Relaxed structures from a DFT study of C2H2 adsorbed on Si-terminated NbSi2(10-12)

They can include metastable forms and reference structures, such as a clean host or a free molecule. Learned potentials proposed many of the starting structures, and made any amorphous part.

A slab (C2H2Nb27Si60), relaxed in rev-vdW-DF2 with the first 45 atoms held:
91
Lattice="14.3393 0 0 -4.658 10.7008 0 0 0 22.5" pbc="T T F"
Si 10.837 1.617 6
Si 6.56 2.243 6.037
Si -0.275 5.184 6
Si 9.787 5.81 6.037
Si 2.952 8.751 6
Si -1.325 9.377 6.037
Si 13.782 0.504 6.487
Si 2.67 4.071 6.487
Si 5.897 7.638 6.487
Nb 8.364 0.541 6.881
Si 4.105 1.081 6.863
Nb 11.592 4.108 6.881
Si 7.332 4.648 6.863
Nb 0.479 7.674 6.881
Si 10.559 8.215 6.863
Nb 0.284 2.986 7.313
Nb 3.511 6.553 7.313
Nb 6.738 10.12 7.313
Nb 1.702 0.082 7.744
Nb 4.929 3.648 7.744
Nb 8.156 7.215 7.744
Si 9.119 3.031 7.763
Si -1.993 6.598 7.763
Si 1.234 10.165 7.763
Si 12.238 1.901 8.138
Si 1.126 5.468 8.138
Si 4.353 9.035 8.138
Si 6.803 2.023 8.588
Si 2.526 2.649 8.626
Si 10.03 5.59 8.588
Si 5.753 6.216 8.626
Si -1.082 9.157 8.588
Si 8.981 9.783 8.626
Si 9.748 0.911 9.076
Si -1.364 4.478 9.076
Si 1.863 8.045 9.076
Nb 4.331 0.947 9.47
Si 0.071 1.487 9.451
Nb 7.558 4.514 9.47
Si 3.298 5.054 9.451
Nb 10.785 8.081 9.47
Si 6.525 8.621 9.451
Nb 10.589 3.393 9.901
Nb -0.523 6.96 9.901
Nb 2.704 10.526 9.901
Nb 12.01 0.49 10.306
Si 5.086 3.425 10.319
Nb 0.898 4.049 10.296
Si 8.306 6.988 10.317
Nb 4.12 7.626 10.308
Si -2.784 10.568 10.313
Si 8.22 2.305 10.709
Si 11.444 5.869 10.714
Si 0.337 9.436 10.712
Si 12.832 3.06 11.169
Si 5.951 5.998 11.245
Si 1.729 6.631 11.178
Si 4.949 10.205 11.181
Si 2.729 2.431 11.251
Si 9.182 9.559 11.271
Si 5.711 1.332 11.711
Si 8.932 4.903 11.71
Si -2.208 8.459 11.762
Nb 0.304 1.393 12.028
Nb 3.541 4.946 12.04
Nb 6.76 8.52 12.037
Si 10.455 1.888 12.209
Si -0.622 5.438 12.188
Si 2.589 9.031 12.215
Nb 3.37 0.205 12.397
Nb 6.589 3.773 12.399
Nb 9.798 7.335 12.441
Si 12.266 0.245 12.937
Nb 7.966 0.889 12.864
Si 1.164 3.788 12.934
Nb 11.195 4.451 12.851
Si 4.395 7.357 12.948
Nb 0.097 8.024 12.855
Si 4.192 2.637 13.209
Si 7.388 6.197 13.22
Si -3.652 9.883 13.234
Si 12.843 2.638 13.574
Si 8.932 3.291 13.602
Si 1.694 6.162 13.575
Si 4.899 9.716 13.577
Si 1.04 10.411 13.587
Si -2.17 6.849 13.651
C 10.07 8.651 14.489
C 10.767 7.465 14.73
H 9.193 8.893 15.104
H 10.442 6.807 15.546

A slab (C2H2Nb27Si60), relaxed in rev-vdW-DF2 with the first 45 atoms held:
91
Lattice="14.3393 0 0 -4.658 10.7008 0 0 0 22.5" pbc="T T F"
Si 10.837 1.617 6
Si 6.56 2.243 6.037
Si -0.275 5.184 6
Si 9.787 5.81 6.037
Si 2.952 8.751 6
Si -1.325 9.377 6.037
Si 13.782 0.504 6.487
Si 2.67 4.071 6.487
Si 5.897 7.638 6.487
Nb 8.364 0.541 6.881
Si 4.105 1.081 6.863
Nb 11.592 4.108 6.881
Si 7.332 4.648 6.863
Nb 0.479 7.674 6.881
Si 10.559 8.215 6.863
Nb 0.284 2.986 7.313
Nb 3.511 6.553 7.313
Nb 6.738 10.12 7.313
Nb 1.702 0.082 7.744
Nb 4.929 3.648 7.744
Nb 8.156 7.215 7.744
Si 9.119 3.031 7.763
Si -1.993 6.598 7.763
Si 1.234 10.165 7.763
Si 12.238 1.901 8.138
Si 1.126 5.468 8.138
Si 4.353 9.035 8.138
Si 6.803 2.023 8.588
Si 2.526 2.649 8.626
Si 10.03 5.59 8.588
Si 5.753 6.216 8.626
Si -1.082 9.157 8.588
Si 8.981 9.783 8.626
Si 9.748 0.911 9.076
Si -1.364 4.478 9.076
Si 1.863 8.045 9.076
Nb 4.331 0.947 9.47
Si 0.071 1.487 9.451
Nb 7.558 4.514 9.47
Si 3.298 5.054 9.451
Nb 10.785 8.081 9.47
Si 6.525 8.621 9.451
Nb 10.589 3.393 9.901
Nb -0.523 6.96 9.901
Nb 2.704 10.526 9.901
Nb 12.01 0.486 10.348
Si 5.088 3.419 10.339
Nb 0.889 4.06 10.313
Si 8.302 6.972 10.323
Nb 4.119 7.623 10.313
Si -2.801 10.561 10.328
Si 8.195 2.295 10.704
Si 11.439 5.901 10.676
Si 0.328 9.437 10.715
Si 12.842 3.12 11.227
Si 5.958 5.974 11.241
Si 1.722 6.627 11.178
Si 9.231 9.529 11.151
Si 4.969 10.217 11.212
Si 2.719 2.427 11.261
Si 5.695 1.321 11.717
Si 8.928 4.882 11.735
Si -2.178 8.459 11.702
Nb 3.536 4.94 12.036
Nb 6.756 8.486 12.03
Nb 0.282 1.382 12.063
Si 10.386 1.893 12.097
Si -0.667 5.461 12.2
Si 2.565 9.014 12.2
Nb 3.337 0.201 12.417
Nb 9.802 7.338 12.4
Nb 6.595 3.765 12.451
Nb 11.179 4.481 12.825
Nb 7.942 0.848 12.855
Nb 0.072 8.004 12.863
Si 1.164 3.775 12.958
Si 4.393 7.295 12.957
Si 7.954 10.565 13.045
Si 4.204 2.639 13.217
Si 7.39 6.199 13.222
Si -3.733 9.759 13.228
Si 12.399 2.206 13.482
Si 1.684 6.144 13.568
Si -2.199 6.869 13.587
Si 4.811 9.608 13.58
Si 1.007 10.404 13.585
Si 8.937 3.125 13.679
C 11.674 3.279 14.836
C 10.304 3.647 14.865
H 12.32 3.644 15.643
H 9.99 4.3 15.69

A slab (C2H2Nb27Si60), relaxed in rev-vdW-DF2 with the first 45 atoms held:
91
Lattice="14.3393 0 0 -4.658 10.7008 0 0 0 22.5" pbc="T T F"
Si 10.837 1.617 6
Si 6.56 2.243 6.037
Si -0.275 5.184 6
Si 9.787 5.81 6.037
Si 2.952 8.751 6
Si -1.325 9.377 6.037
Si 13.782 0.504 6.487
Si 2.67 4.071 6.487
Si 5.897 7.638 6.487
Nb 8.364 0.541 6.881
Si 4.105 1.081 6.863
Nb 11.592 4.108 6.881
Si 7.332 4.648 6.863
Nb 0.479 7.674 6.881
Si 10.559 8.215 6.863
Nb 0.284 2.986 7.313
Nb 3.511 6.553 7.313
Nb 6.738 10.12 7.313
Nb 1.702 0.082 7.744
Nb 4.929 3.648 7.744
Nb 8.156 7.215 7.744
Si 9.119 3.031 7.763
Si -1.993 6.598 7.763
Si 1.234 10.165 7.763
Si 12.238 1.901 8.138
Si 1.126 5.468 8.138
Si 4.353 9.035 8.138
Si 6.803 2.023 8.588
Si 2.526 2.649 8.626
Si 10.03 5.59 8.588
Si 5.753 6.216 8.626
Si -1.082 9.157 8.588
Si 8.981 9.783 8.626
Si 9.748 0.911 9.076
Si -1.364 4.478 9.076
Si 1.863 8.045 9.076
Nb 4.331 0.947 9.47
Si 0.071 1.487 9.451
Nb 7.558 4.514 9.47
Si 3.298 5.054 9.451
Nb 10.785 8.081 9.47
Si 6.525 8.621 9.451
Nb 10.589 3.393 9.901
Nb -0.523 6.96 9.901
Nb 2.704 10.526 9.901
Nb 11.996 0.483 10.304
Si 5.116 3.439 10.314
Nb 0.9 4.044 10.35
Si 8.304 6.992 10.312
Nb 4.119 7.626 10.306
Si -2.809 10.563 10.335
Si 8.221 2.296 10.708
Si 11.454 5.87 10.708
Si 0.329 9.437 10.72
Si 2.846 2.484 11.154
Si 12.844 3.055 11.165
Si 5.969 5.999 11.245
Si 1.703 6.64 11.199
Si 9.196 9.567 11.234
Si 4.951 10.193 11.178
Si 5.66 1.318 11.744
Si 8.937 4.895 11.704
Si -2.17 8.48 11.703
Nb 3.542 4.994 12.009
Nb 6.766 8.516 12.042
Nb 0.381 1.381 12.082
Si 10.469 1.892 12.203
Si -0.648 5.445 12.225
Si 2.576 9.027 12.206
Nb 6.61 3.761 12.408
Nb 9.801 7.32 12.377
Nb 3.206 0.294 12.528
Si 12.349 0.198 12.944
Nb 7.94 0.88 12.863
Nb 11.196 4.445 12.855
Si 4.389 7.372 12.943
Nb 0.076 8.007 12.871
Si 1.292 3.779 12.979
Si 4.292 2.842 13.224
Si 7.408 6.194 13.219
Si -3.751 9.629 13.268
Si 12.773 2.587 13.562
Si 8.925 3.278 13.582
Si 1.722 6.178 13.608
Si -2.201 6.849 13.589
Si 4.911 9.737 13.573
Si 1.014 10.378 13.592
C 1.808 1.873 13.869
C 3.171 1.841 14.301
H 1.091 1.552 14.645
H 3.423 1.497 15.31

A slab (C2H2Nb27Si60), relaxed in rev-vdW-DF2 with the first 45 atoms held:
91
Lattice="14.3393 0 0 -4.658 10.7008 0 0 0 22.5" pbc="T T F"
Si 10.837 1.617 6
Si 6.56 2.243 6.037
Si -0.275 5.184 6
Si 9.787 5.81 6.037
Si 2.952 8.751 6
Si -1.325 9.377 6.037
Si 13.782 0.504 6.487
Si 2.67 4.071 6.487
Si 5.897 7.638 6.487
Nb 8.364 0.541 6.881
Si 4.105 1.081 6.863
Nb 11.592 4.108 6.881
Si 7.332 4.648 6.863
Nb 0.479 7.674 6.881
Si 10.559 8.215 6.863
Nb 0.284 2.986 7.313
Nb 3.511 6.553 7.313
Nb 6.738 10.12 7.313
Nb 1.702 0.082 7.744
Nb 4.929 3.648 7.744
Nb 8.156 7.215 7.744
Si 9.119 3.031 7.763
Si -1.993 6.598 7.763
Si 1.234 10.165 7.763
Si 12.238 1.901 8.138
Si 1.126 5.468 8.138
Si 4.353 9.035 8.138
Si 6.803 2.023 8.588
Si 2.526 2.649 8.626
Si 10.03 5.59 8.588
Si 5.753 6.216 8.626
Si -1.082 9.157 8.588
Si 8.981 9.783 8.626
Si 9.748 0.911 9.076
Si -1.364 4.478 9.076
Si 1.863 8.045 9.076
Nb 4.331 0.947 9.47
Si 0.071 1.487 9.451
Nb 7.558 4.514 9.47
Si 3.298 5.054 9.451
Nb 10.785 8.081 9.47
Si 6.525 8.621 9.451
Nb 10.589 3.393 9.901
Nb -0.523 6.96 9.901
Nb 2.704 10.526 9.901
Nb 12.003 0.484 10.322
Si 5.079 3.42 10.314
Nb 0.893 4.059 10.301
Nb 4.116 7.62 10.331
Si -2.787 10.556 10.316
Si 8.312 7.006 10.367
Si 8.233 2.296 10.703
Si 11.468 5.845 10.695
Si 0.332 9.437 10.709
Si 6.015 5.988 11.113
Si 9.231 9.597 11.145
Si 2.747 2.443 11.239
Si 12.828 3.054 11.166
Si 1.727 6.629 11.176
Si 4.961 10.201 11.212
Si 5.711 1.312 11.705
Si 8.928 4.912 11.707
Si -2.185 8.438 11.711
Nb 0.341 1.411 12.03
Nb 3.56 4.954 12.066
Nb 6.764 8.472 12.094
Si -0.648 5.484 12.207
Si 2.529 9.059 12.155
Si 10.449 1.879 12.258
Nb 3.364 0.205 12.399
Nb 6.575 3.728 12.386
Nb 9.754 7.452 12.477
Si 12.415 0.464 12.943
Nb 7.966 0.871 12.855
Si 1.174 3.869 12.928
Nb 11.191 4.481 12.872
Nb 0.068 8.021 12.867
Si 4.345 7.329 12.993
Si 4.201 2.604 13.21
Si -3.65 9.827 13.154
Si 6.413 6.039 13.453
Si -1.242 2.917 13.589
Si 8.933 3.289 13.607
Si 1.762 6.261 13.589
Si -2.201 6.859 13.622
Si 4.708 9.59 13.607
Si 1.025 10.417 13.607
C 8.42 8.499 13.847
C 7.565 9.622 14.011
H 8.473 7.817 14.727
H 7.048 9.767 14.97
